Relaxed structures from a DFT study of an adlayer of CH3O on Si-terminated MnP-type RhSi(011) (axes b < a < c)

They can include metastable forms and reference structures, such as a clean host or a free molecule. Learned potentials proposed many of the starting structures, and made any amorphous part.

A slab (C4H12O4Rh48Si48), relaxed in rev-vdW-DF2 with the first 48 atoms held:
116
Lattice="13.2151 0 0 -5.5688 11.9845 0 0 0 25" pbc="T T F"
Si 12.645 1.027 6
Si 5.431 1.414 6
Si 7.949 4.023 6
Si 0.735 4.41 6
Si 3.253 7.019 6
Si 9.255 7.406 6
Si -1.443 10.016 6
Si 4.559 10.403 6
Rh 10.353 0.718 6.726
Rh 1.421 2.201 6.726
Rh 5.657 3.714 6.726
Rh 9.94 5.197 6.726
Rh 0.961 6.71 6.726
Rh 5.244 8.194 6.726
Rh -3.735 9.707 6.726
Rh 0.548 11.19 6.726
Rh 3.475 0.243 6.992
Rh 7.711 1.756 6.992
Rh -1.221 3.239 6.992
Rh 3.015 4.752 6.992
Rh 7.298 6.235 6.992
Rh -1.681 7.748 6.992
Rh 2.602 9.231 6.992
Rh 6.838 10.744 6.992
Si 3.701 2.543 7.718
Si 9.702 2.93 7.718
Si -0.995 5.539 7.718
Si 5.006 5.926 7.718
Si 7.524 8.535 7.718
Si 0.31 8.922 7.718
Si 2.828 11.531 7.718
Si -4.386 11.918 7.718
Si 0.161 2.173 8.795
Si 6.162 2.559 8.795
Si 8.68 5.169 8.795
Si 1.466 5.556 8.795
Si 3.984 8.165 8.795
Si -3.23 8.552 8.795
Si -0.712 11.161 8.795
Si 5.289 11.548 8.795
Rh 6.848 0.35 9.521
Rh 11.084 1.863 9.521
Rh 2.152 3.346 9.521
Rh 6.388 4.859 9.521
Rh -2.544 6.343 9.521
Rh 1.692 7.856 9.521
Rh 5.975 9.339 9.521
Rh -3.004 10.852 9.521
Rh 4.23 1.389 9.709
Rh 8.432 2.922 9.721
Rh -0.461 4.385 9.708
Rh 3.742 5.92 9.715
Rh 8.054 7.385 9.727
Rh -0.956 8.921 9.711
Rh 3.353 10.38 9.729
Rh 7.556 11.913 9.716
Si 9.127 0.718 10.479
Si 1.935 1.08 10.463
Si 4.421 3.698 10.464
Si 10.46 4.075 10.466
Si -0.274 6.698 10.457
Si 5.754 7.071 10.481
Si 8.257 9.709 10.475
Si 1.049 10.068 10.484
Si 5.604 0.455 11.666
Si 11.645 0.809 11.705
Si 0.942 3.413 11.71
Si 6.988 3.763 11.673
Si 9.473 6.401 11.719
Si 2.308 6.777 11.671
Si 4.741 9.436 11.67
Si -2.428 9.813 11.71
Rh 3.292 0.186 12.199
Rh 7.718 1.555 12.233
Rh -1.392 3.174 12.19
Rh 3.008 4.569 12.192
Rh 7.127 6.135 12.24
Rh -1.684 7.575 12.179
Rh 6.849 10.552 12.222
Rh 2.423 9.14 12.252
Rh 0.68 1.129 12.412
Rh 9.216 4.12 12.423
Rh 8.84 8.597 12.433
Rh 4.135 11.601 12.446
Rh 4.983 2.619 12.468
Rh 0.297 5.607 12.45
Rh 4.544 7.157 12.503
Rh -0.167 10.158 12.502
Si 5.207 4.918 13.041
Si 0.504 7.911 13.028
Si 6.56 8.339 13.041
Si 1.843 11.333 13.056
Si 9.937 1.963 13.288
Si 2.688 2.297 13.28
Si -1.98 5.297 13.27
Si -4.165 10.952 13.28
O 10.105 1.724 14.915
O 2.438 2.417 14.918
O -2.189 5.415 14.913
O -4.034 10.713 14.914
H 12.135 1.396 15.313
H -1.995 10.498 15.342
H 1.171 4.019 15.36
H 2.922 4.386 15.449
H 9.836 7.073 15.37
H -1.615 7.351 15.472
C 2.158 3.614 15.644
H 2.87 0.116 15.737
C 11.282 1.988 15.689
H 11.538 3.058 15.657
C -2.416 6.615 15.653
C -2.892 11.018 15.723
H 11.065 1.69 16.723
H 2.156 3.362 16.713
H -2.437 6.349 16.719
H -3.11 10.666 16.74

A slab (C8H24O8Rh48Si48), relaxed in rev-vdW-DF2 with the first 48 atoms held:
136
Lattice="13.2151 0 0 -5.5688 11.9845 0 0 0 25" pbc="T T F"
Si 12.645 1.027 6
Si 5.431 1.414 6
Si 7.949 4.023 6
Si 0.735 4.41 6
Si 3.253 7.019 6
Si 9.255 7.406 6
Si -1.443 10.016 6
Si 4.559 10.403 6
Rh 10.353 0.718 6.726
Rh 1.421 2.201 6.726
Rh 5.657 3.714 6.726
Rh 9.94 5.197 6.726
Rh 0.961 6.71 6.726
Rh 5.244 8.194 6.726
Rh -3.735 9.707 6.726
Rh 0.548 11.19 6.726
Rh 3.475 0.243 6.992
Rh 7.711 1.756 6.992
Rh -1.221 3.239 6.992
Rh 3.015 4.752 6.992
Rh 7.298 6.235 6.992
Rh -1.681 7.748 6.992
Rh 2.602 9.231 6.992
Rh 6.838 10.744 6.992
Si 3.701 2.543 7.718
Si 9.702 2.93 7.718
Si -0.995 5.539 7.718
Si 5.006 5.926 7.718
Si 7.524 8.535 7.718
Si 0.31 8.922 7.718
Si 2.828 11.531 7.718
Si -4.386 11.918 7.718
Si 0.161 2.173 8.795
Si 6.162 2.559 8.795
Si 8.68 5.169 8.795
Si 1.466 5.556 8.795
Si 3.984 8.165 8.795
Si -3.23 8.552 8.795
Si -0.712 11.161 8.795
Si 5.289 11.548 8.795
Rh 6.848 0.35 9.521
Rh 11.084 1.863 9.521
Rh 2.152 3.346 9.521
Rh 6.388 4.859 9.521
Rh -2.544 6.343 9.521
Rh 1.692 7.856 9.521
Rh 5.975 9.339 9.521
Rh -3.004 10.852 9.521
Rh 4.24 1.391 9.711
Rh 8.43 2.934 9.711
Rh -0.455 4.387 9.712
Rh 3.734 5.93 9.712
Rh 8.064 7.383 9.711
Rh -0.962 8.926 9.711
Rh 3.368 10.379 9.712
Rh 7.557 11.922 9.712
Si 9.114 0.719 10.469
Si 1.944 1.078 10.469
Si 4.418 3.715 10.469
Si 10.463 4.074 10.469
Si -0.278 6.711 10.469
Si 5.767 7.07 10.469
Si 8.241 9.707 10.469
Si 1.071 10.066 10.469
Si 5.656 0.419 11.718
Si 11.649 0.812 11.719
Si 0.96 3.416 11.718
Si 6.953 3.808 11.719
Si 9.479 6.412 11.718
Si 2.257 6.804 11.719
Si 4.783 9.408 11.718
Si -2.439 9.8 11.719
Rh 3.303 0.178 12.194
Rh 7.726 1.573 12.195
Rh -1.393 3.174 12.194
Rh 3.03 4.569 12.195
Rh 7.126 6.17 12.194
Rh -1.667 7.565 12.195
Rh 2.431 9.166 12.194
Rh 6.853 10.562 12.195
Rh 0.694 1.137 12.418
Rh 4.998 2.606 12.418
Rh 9.213 4.133 12.417
Rh 0.302 5.602 12.419
Rh 4.517 7.129 12.418
Rh 8.821 8.598 12.418
Rh -0.179 10.125 12.417
Rh 4.125 11.594 12.419
Si 9.908 1.952 13.278
Si 2.727 2.317 13.278
Si 5.212 4.948 13.278
Si -1.969 5.313 13.278
Si 0.516 7.944 13.278
Si 6.551 8.309 13.278
Si -4.18 10.94 13.278
Si 1.855 11.306 13.278
O 10.082 1.761 14.917
O 2.479 2.397 14.916
O 5.387 4.756 14.916
O -2.217 5.393 14.916
O 0.69 7.754 14.917
O 6.303 8.388 14.916
O -4.004 10.749 14.916
O 1.606 11.386 14.916
H 5.952 1.072 15.254
H 12.115 1.37 15.257
H 1.26 4.069 15.255
H 7.418 4.358 15.257
H 9.776 7.064 15.254
H 2.722 7.36 15.259
H 5.084 10.062 15.256
H -1.973 10.353 15.255
H 3.059 0.039 15.644
H 7.694 1.296 15.641
H 11.572 3.039 15.649
H 3.002 4.289 15.645
H 6.883 6.031 15.642
H -1.697 7.288 15.642
H 2.182 9.03 15.647
H 6.826 10.28 15.645
C 6.856 0.583 15.661
C 11.286 1.975 15.665
C 2.162 3.577 15.663
C 6.592 4.969 15.663
C -2.536 6.574 15.662
C 1.894 7.967 15.665
C 5.985 9.569 15.663
C -2.799 10.962 15.663
H 6.661 0.273 16.698
H 11.087 1.663 16.7
H 1.966 3.267 16.699
H 6.392 4.663 16.699
H -2.731 6.265 16.698
H 1.694 7.658 16.7
H 5.789 9.258 16.699
H -2.998 10.653 16.699

A slab (C8H24O8Rh48Si48), relaxed in rev-vdW-DF2 with the first 48 atoms held:
136
Lattice="13.2151 0 0 -5.5688 11.9845 0 0 0 25" pbc="T T F"
Si 12.645 1.027 6
Si 5.431 1.414 6
Si 7.949 4.023 6
Si 0.735 4.41 6
Si 3.253 7.019 6
Si 9.255 7.406 6
Si -1.443 10.016 6
Si 4.559 10.403 6
Rh 10.353 0.718 6.726
Rh 1.421 2.201 6.726
Rh 5.657 3.714 6.726
Rh 9.94 5.197 6.726
Rh 0.961 6.71 6.726
Rh 5.244 8.194 6.726
Rh -3.735 9.707 6.726
Rh 0.548 11.19 6.726
Rh 3.475 0.243 6.992
Rh 7.711 1.756 6.992
Rh -1.221 3.239 6.992
Rh 3.015 4.752 6.992
Rh 7.298 6.235 6.992
Rh -1.681 7.748 6.992
Rh 2.602 9.231 6.992
Rh 6.838 10.744 6.992
Si 3.701 2.543 7.718
Si 9.702 2.93 7.718
Si -0.995 5.539 7.718
Si 5.006 5.926 7.718
Si 7.524 8.535 7.718
Si 0.31 8.922 7.718
Si 2.828 11.531 7.718
Si -4.386 11.918 7.718
Si 0.161 2.173 8.795
Si 6.162 2.559 8.795
Si 8.68 5.169 8.795
Si 1.466 5.556 8.795
Si 3.984 8.165 8.795
Si -3.23 8.552 8.795
Si -0.712 11.161 8.795
Si 5.289 11.548 8.795
Rh 6.848 0.35 9.521
Rh 11.084 1.863 9.521
Rh 2.152 3.346 9.521
Rh 6.388 4.859 9.521
Rh -2.544 6.343 9.521
Rh 1.692 7.856 9.521
Rh 5.975 9.339 9.521
Rh -3.004 10.852 9.521
Rh 4.242 1.393 9.712
Rh 8.431 2.936 9.711
Rh -0.454 4.389 9.712
Rh 3.736 5.932 9.712
Rh 8.065 7.386 9.712
Rh -0.96 8.928 9.712
Rh 3.369 10.382 9.712
Rh 7.559 11.924 9.712
Si 9.111 0.723 10.47
Si 1.949 1.077 10.47
Si 4.415 3.719 10.47
Si 10.468 4.073 10.47
Si -0.281 6.715 10.47
Si 5.772 7.069 10.47
Si 8.238 9.711 10.471
Si 1.076 10.065 10.471
Si 5.668 0.441 11.72
Si 11.663 0.832 11.72
Si 0.972 3.437 11.72
Si 6.967 3.828 11.72
Si 9.491 6.434 11.72
Si 2.271 6.824 11.72
Si 4.795 9.43 11.72
Si -2.424 9.82 11.72
Rh 3.326 0.19 12.196
Rh 7.726 1.599 12.196
Rh -1.369 3.186 12.196
Rh 3.03 4.595 12.196
Rh 7.15 6.183 12.196
Rh -1.666 7.591 12.196
Rh 2.454 9.178 12.196
Rh 6.853 10.587 12.196
Rh 0.717 1.151 12.427
Rh 5.001 2.633 12.427
Rh 9.236 4.147 12.427
Rh 0.305 5.629 12.427
Rh 4.54 7.143 12.427
Rh 8.824 8.626 12.428
Rh -0.155 10.139 12.428
Rh 4.128 11.622 12.427
Si 9.919 1.956 13.286
Si 2.725 2.329 13.286
Si 5.223 4.952 13.286
Si -1.97 5.325 13.287
Si 0.528 7.947 13.286
Si 6.549 8.322 13.286
Si -4.168 10.944 13.286
Si 1.854 11.318 13.287
O 10.237 1.939 14.915
O 2.573 2.613 14.914
O 5.544 4.935 14.915
O -2.121 5.608 14.915
O 0.85 7.928 14.914
O 6.397 8.604 14.914
O -3.85 10.928 14.915
O 1.708 11.599 14.915
H 11.31 0.189 15.335
H 0.522 2.798 15.309
H 6.535 3.129 15.304
H 9.048 5.805 15.32
H 1.839 6.119 15.293
H 4.343 8.762 15.303
H -2.83 9.141 15.315
H -0.339 11.783 15.329
H 9.554 0.131 15.725
C 10.451 0.769 15.716
C 1.423 2.306 15.716
C 5.735 3.765 15.722
C 9.946 5.302 15.718
C 1.045 6.757 15.718
C 5.252 8.291 15.718
C -3.65 9.759 15.721
C 0.565 11.287 15.724
H 1.258 1.218 15.758
H 4.804 3.182 15.788
H 9.772 4.215 15.751
H 0.113 6.176 15.792
H 5.103 7.202 15.776
H 8.644 9.158 15.77
H 0.398 10.199 15.759
H 10.671 1.109 16.738
H 1.618 2.689 16.727
H 6.032 4.104 16.724
H 10.148 5.674 16.732
H 1.351 7.094 16.718
H 5.438 8.692 16.724
H -3.378 10.1 16.73
H 0.769 11.662 16.736

A slab (C8H24O8Rh48Si48), relaxed in rev-vdW-DF2 with the first 48 atoms held:
136
Lattice="13.2151 0 0 -5.5688 11.9845 0 0 0 25" pbc="T T F"
Si 12.645 1.027 6
Si 5.431 1.414 6
Si 7.949 4.023 6
Si 0.735 4.41 6
Si 3.253 7.019 6
Si 9.255 7.406 6
Si -1.443 10.016 6
Si 4.559 10.403 6
Rh 10.353 0.718 6.726
Rh 1.421 2.201 6.726
Rh 5.657 3.714 6.726
Rh 9.94 5.197 6.726
Rh 0.961 6.71 6.726
Rh 5.244 8.194 6.726
Rh -3.735 9.707 6.726
Rh 0.548 11.19 6.726
Rh 3.475 0.243 6.992
Rh 7.711 1.756 6.992
Rh -1.221 3.239 6.992
Rh 3.015 4.752 6.992
Rh 7.298 6.235 6.992
Rh -1.681 7.748 6.992
Rh 2.602 9.231 6.992
Rh 6.838 10.744 6.992
Si 3.701 2.543 7.718
Si 9.702 2.93 7.718
Si -0.995 5.539 7.718
Si 5.006 5.926 7.718
Si 7.524 8.535 7.718
Si 0.31 8.922 7.718
Si 2.828 11.531 7.718
Si -4.386 11.918 7.718
Si 0.161 2.173 8.795
Si 6.162 2.559 8.795
Si 8.68 5.169 8.795
Si 1.466 5.556 8.795
Si 3.984 8.165 8.795
Si -3.23 8.552 8.795
Si -0.712 11.161 8.795
Si 5.289 11.548 8.795
Rh 6.848 0.35 9.521
Rh 11.084 1.863 9.521
Rh 2.152 3.346 9.521
Rh 6.388 4.859 9.521
Rh -2.544 6.343 9.521
Rh 1.692 7.856 9.521
Rh 5.975 9.339 9.521
Rh -3.004 10.852 9.521
Rh 4.24 1.391 9.711
Rh 8.43 2.934 9.711
Rh -0.456 4.387 9.711
Rh 3.734 5.93 9.711
Rh 8.064 7.383 9.711
Rh -0.962 8.926 9.711
Rh 3.368 10.38 9.711
Rh 7.558 11.922 9.711
Si 9.114 0.719 10.469
Si 1.944 1.078 10.468
Si 4.418 3.715 10.469
Si 10.463 4.074 10.469
Si -0.278 6.711 10.468
Si 5.767 7.07 10.468
Si 8.241 9.707 10.469
Si 1.071 10.066 10.469
Si 5.657 0.421 11.72
Si 11.65 0.813 11.72
Si 0.961 3.417 11.719
Si 6.954 3.809 11.719
Si 9.48 6.413 11.72
Si 2.258 6.806 11.72
Si 4.784 9.409 11.72
Si -2.438 9.802 11.72
Rh 3.305 0.179 12.195
Rh 7.726 1.575 12.195
Rh -1.391 3.175 12.195
Rh 3.03 4.571 12.195
Rh 7.128 6.171 12.194
Rh -1.666 7.567 12.195
Rh 2.432 9.168 12.195
Rh 6.853 10.563 12.195
Rh 0.695 1.138 12.418
Rh 4.999 2.607 12.418
Rh 9.214 4.134 12.418
Rh 0.303 5.604 12.418
Rh 4.518 7.13 12.418
Rh 8.822 8.6 12.418
Rh -0.178 10.126 12.418
Rh 4.126 11.596 12.418
Si 9.908 1.953 13.279
Si 2.728 2.318 13.279
Si 5.212 4.949 13.279
Si -1.968 5.314 13.279
Si 0.516 7.945 13.279
Si 6.552 8.31 13.279
Si -4.18 10.941 13.279
Si 1.856 11.306 13.279
O 10.082 1.762 14.918
O 2.48 2.396 14.918
O 5.389 4.757 14.918
O -2.214 5.392 14.918
O 0.691 7.753 14.918
O 6.305 8.386 14.918
O -4.004 10.749 14.918
O 1.609 11.383 14.918
H 1.289 4.09 15.248
H 5.972 1.08 15.257
H 12.11 1.356 15.266
H 7.422 4.365 15.253
H 9.794 7.073 15.258
H 2.72 7.35 15.261
H 5.108 10.075 15.257
H -1.967 10.376 15.251
H 7.715 1.285 15.647
H 11.583 3.036 15.629
H 6.88 6.035 15.64
H -1.677 7.28 15.643
H 2.191 9.028 15.632
H 3.043 0.053 15.651
C 6.868 0.581 15.665
C 11.287 1.977 15.664
C 2.175 3.581 15.665
H 3.03 4.275 15.657
C 6.595 4.972 15.662
C -2.522 6.576 15.665
C 1.897 7.967 15.663
C 6 9.569 15.667
H 6.851 10.268 15.653
C -2.8 10.971 15.664
H 6.668 0.271 16.701
H 11.085 1.684 16.703
H 1.96 3.27 16.697
H 6.399 4.663 16.698
H -2.719 6.267 16.701
H 1.697 7.67 16.702
H 5.794 9.258 16.701
H -2.993 10.653 16.698

A slab (C8H24O8Rh48Si48), relaxed in rev-vdW-DF2 with the first 48 atoms held:
136
Lattice="13.2151 0 0 -5.5688 11.9845 0 0 0 25" pbc="T T F"
Si 12.645 1.027 6
Si 5.431 1.414 6
Si 7.949 4.023 6
Si 0.735 4.41 6
Si 3.253 7.019 6
Si 9.255 7.406 6
Si -1.443 10.016 6
Si 4.559 10.403 6
Rh 10.353 0.718 6.726
Rh 1.421 2.201 6.726
Rh 5.657 3.714 6.726
Rh 9.94 5.197 6.726
Rh 0.961 6.71 6.726
Rh 5.244 8.194 6.726
Rh -3.735 9.707 6.726
Rh 0.548 11.19 6.726
Rh 3.475 0.243 6.992
Rh 7.711 1.756 6.992
Rh -1.221 3.239 6.992
Rh 3.015 4.752 6.992
Rh 7.298 6.235 6.992
Rh -1.681 7.748 6.992
Rh 2.602 9.231 6.992
Rh 6.838 10.744 6.992
Si 3.701 2.543 7.718
Si 9.702 2.93 7.718
Si -0.995 5.539 7.718
Si 5.006 5.926 7.718
Si 7.524 8.535 7.718
Si 0.31 8.922 7.718
Si 2.828 11.531 7.718
Si -4.386 11.918 7.718
Si 0.161 2.173 8.795
Si 6.162 2.559 8.795
Si 8.68 5.169 8.795
Si 1.466 5.556 8.795
Si 3.984 8.165 8.795
Si -3.23 8.552 8.795
Si -0.712 11.161 8.795
Si 5.289 11.548 8.795
Rh 6.848 0.35 9.521
Rh 11.084 1.863 9.521
Rh 2.152 3.346 9.521
Rh 6.388 4.859 9.521
Rh -2.544 6.343 9.521
Rh 1.692 7.856 9.521
Rh 5.975 9.339 9.521
Rh -3.004 10.852 9.521
Rh 4.241 1.392 9.708
Rh 8.431 2.934 9.71
Rh -0.455 4.388 9.711
Rh 3.734 5.93 9.714
Rh 8.064 7.383 9.711
Rh -0.962 8.924 9.709
Rh 3.368 10.38 9.711
Rh 7.557 11.921 9.709
Si 9.116 0.719 10.471
Si 1.942 1.081 10.465
Si 4.415 3.717 10.471
Si 10.464 4.074 10.469
Si -0.278 6.709 10.469
Si 5.768 7.07 10.468
Si 8.24 9.708 10.468
Si 1.072 10.066 10.464
Si 5.663 0.425 11.718
Si 11.651 0.817 11.722
Si 0.964 3.422 11.729
Si 6.957 3.813 11.719
Si 9.479 6.414 11.719
Si 2.262 6.809 11.725
Si 4.787 9.415 11.722
Si -2.44 9.8 11.716
Rh 3.31 0.175 12.18
Rh 7.729 1.579 12.195
Rh -1.386 3.181 12.198
Rh 3.028 4.571 12.206
Rh 7.129 6.172 12.196
Rh -1.673 7.569 12.187
Rh 2.435 9.172 12.192
Rh 6.854 10.566 12.196
Rh 0.699 1.139 12.418
Rh 5.003 2.609 12.416
Rh 9.217 4.136 12.421
Rh 0.307 5.619 12.431
Rh 4.521 7.135 12.417
Rh 8.821 8.601 12.416
Rh -0.179 10.129 12.408
Rh 4.127 11.601 12.424
Si 9.911 1.955 13.282
Si 2.739 2.302 13.275
Si 5.212 4.951 13.281
Si -1.97 5.315 13.276
Si 0.503 7.957 13.282
Si 6.554 8.311 13.28
Si -4.176 10.942 13.277
Si 1.852 11.306 13.288
O 10.083 1.771 14.922
O 2.548 2.302 14.923
O 5.379 4.753 14.92
O -2.185 5.428 14.924
O 0.72 7.996 14.922
O 6.322 8.386 14.921
O -3.989 10.744 14.914
O 1.601 11.403 14.919
H 5.966 1.104 15.246
H -1.96 10.306 15.219
H 12.113 1.382 15.271
H 7.419 4.406 15.261
H 9.55 6.852 15.332
H 5.068 10.022 15.3
H -1.982 7.468 15.379
H 1.244 3.843 15.452
H 2.103 6.56 15.535
H 7.707 1.306 15.645
H 11.569 3.055 15.643
H 2.995 4.213 15.646
C -2.626 6.604 15.612
H 6.819 10.3 15.607
C -2.771 10.921 15.648
H -2.466 11.978 15.642
C 6.86 0.603 15.66
C 11.283 1.991 15.671
C 2.226 3.43 15.739
C 6.573 4.982 15.678
H 0.38 6.07 15.67
H 6.829 6.053 15.683
C 6.002 9.565 15.67
C 1.085 6.912 15.773
H 6.653 0.295 16.695
H 11.082 1.69 16.708
H 6.379 4.643 16.705
H -2.582 6.393 16.69
H 5.861 9.259 16.716
H -2.962 10.596 16.68
H 2.181 3.082 16.781
H 1.064 7.28 16.808

A slab (C10H30O10Rh48Si48), relaxed in rev-vdW-DF2 with the first 48 atoms held:
146
Lattice="13.2151 0 0 -5.5688 11.9845 0 0 0 25" pbc="T T F"
Si 12.645 1.027 6
Si 5.431 1.414 6
Si 7.949 4.023 6
Si 0.735 4.41 6
Si 3.253 7.019 6
Si 9.255 7.406 6
Si -1.443 10.016 6
Si 4.559 10.403 6
Rh 10.353 0.718 6.726
Rh 1.421 2.201 6.726
Rh 5.657 3.714 6.726
Rh 9.94 5.197 6.726
Rh 0.961 6.71 6.726
Rh 5.244 8.194 6.726
Rh -3.735 9.707 6.726
Rh 0.548 11.19 6.726
Rh 3.475 0.243 6.992
Rh 7.711 1.756 6.992
Rh -1.221 3.239 6.992
Rh 3.015 4.752 6.992
Rh 7.298 6.235 6.992
Rh -1.681 7.748 6.992
Rh 2.602 9.231 6.992
Rh 6.838 10.744 6.992
Si 3.701 2.543 7.718
Si 9.702 2.93 7.718
Si -0.995 5.539 7.718
Si 5.006 5.926 7.718
Si 7.524 8.535 7.718
Si 0.31 8.922 7.718
Si 2.828 11.531 7.718
Si -4.386 11.918 7.718
Si 0.161 2.173 8.795
Si 6.162 2.559 8.795
Si 8.68 5.169 8.795
Si 1.466 5.556 8.795
Si 3.984 8.165 8.795
Si -3.23 8.552 8.795
Si -0.712 11.161 8.795
Si 5.289 11.548 8.795
Rh 6.848 0.35 9.521
Rh 11.084 1.863 9.521
Rh 2.152 3.346 9.521
Rh 6.388 4.859 9.521
Rh -2.544 6.343 9.521
Rh 1.692 7.856 9.521
Rh 5.975 9.339 9.521
Rh -3.004 10.852 9.521
Rh 4.244 1.392 9.732
Rh 8.431 2.926 9.714
Rh -0.469 4.381 9.709
Rh 3.73 5.912 9.742
Rh 8.056 7.375 9.703
Rh -0.961 8.92 9.708
Rh 3.363 10.375 9.717
Rh 7.584 11.956 9.768
Si 8.244 9.695 10.443
Si 9.103 0.713 10.465
Si 1.963 1.103 10.507
Si 4.433 3.715 10.498
Si 10.442 4.08 10.468
Si -0.276 6.705 10.469
Si 5.761 7.062 10.452
Si 1.072 10.059 10.467
Si 0.92 3.409 11.639
Si 5.636 0.432 11.691
Si 11.602 0.785 11.686
Si 6.928 3.765 11.68
Si 9.466 6.395 11.717
Si 2.242 6.765 11.725
Si 4.747 9.384 11.713
Si -2.433 9.798 11.712
Rh 3.255 0.093 12.208
Rh 7.725 1.547 12.203
Rh -1.429 3.161 12.182
Rh 7.119 6.142 12.164
Rh -1.682 7.559 12.183
Rh 2.418 9.13 12.2
Rh 6.812 10.514 12.16
Rh 2.964 4.497 12.277
Rh 0.587 1.11 12.407
Rh 5.039 2.675 12.443
Rh 9.188 4.113 12.43
Rh 0.279 5.585 12.428
Rh 4.507 7.104 12.413
Rh 8.816 8.598 12.407
Rh -0.169 10.123 12.416
Rh 4.115 11.575 12.416
Si 9.875 1.923 13.295
Si 5.231 4.97 13.292
Si -1.993 5.315 13.257
Si 0.491 7.927 13.282
Si 6.549 8.27 13.258
Si -4.264 10.899 13.275
Si 1.833 11.288 13.273
O 3.69 1.688 14.08
Si 2.617 3.045 14.096
O 1.183 2.089 14.252
O 10.139 1.637 14.91
O 5.469 4.833 14.937
O -2.173 5.373 14.913
O 0.54 7.741 14.934
O 6.471 8.483 14.91
O -4.026 11.011 14.916
O 1.559 11.307 14.916
H 4.766 0.213 15.039
H -0.467 3.094 15.054
H 7.475 4.262 15.137
H 2.655 5.671 15.196
C 4.097 1.038 15.313
H -0.399 1.318 15.32
C 0.192 2.243 15.288
H 9.697 6.931 15.276
H 7.349 1.341 15.426
H 2.357 8.696 15.362
H 7.127 5.977 15.512
H 4.695 7.507 15.452
H 4.662 9.301 15.541
H -2.702 9.497 15.482
O 2.765 3.624 15.634
C 6.734 4.949 15.586
H -1.793 7.29 15.642
C -2.574 6.515 15.67
C 5.286 8.405 15.701
H 3.204 0.646 15.82
H 10.502 3.499 15.807
H 8.77 9.153 15.771
C -3.669 9.934 15.783
C 7.451 0.333 15.865
H 4.615 1.77 15.949
C 1.447 8.331 15.864
C 10.087 2.508 16.037
C 2.544 4.971 16.041
H 8.485 0.205 16.218
H 0.703 2.405 16.247
H 9.044 2.63 16.377
H 1.524 5.077 16.45
H 0.963 9.183 16.365
H 6.59 4.685 16.645
H 1.716 7.57 16.613
H 6.757 0.236 16.713
H -2.731 6.187 16.709
H 10.665 2.041 16.849
H 3.283 5.225 16.815
H 5.588 8.359 16.758
H -3.579 10.342 16.801
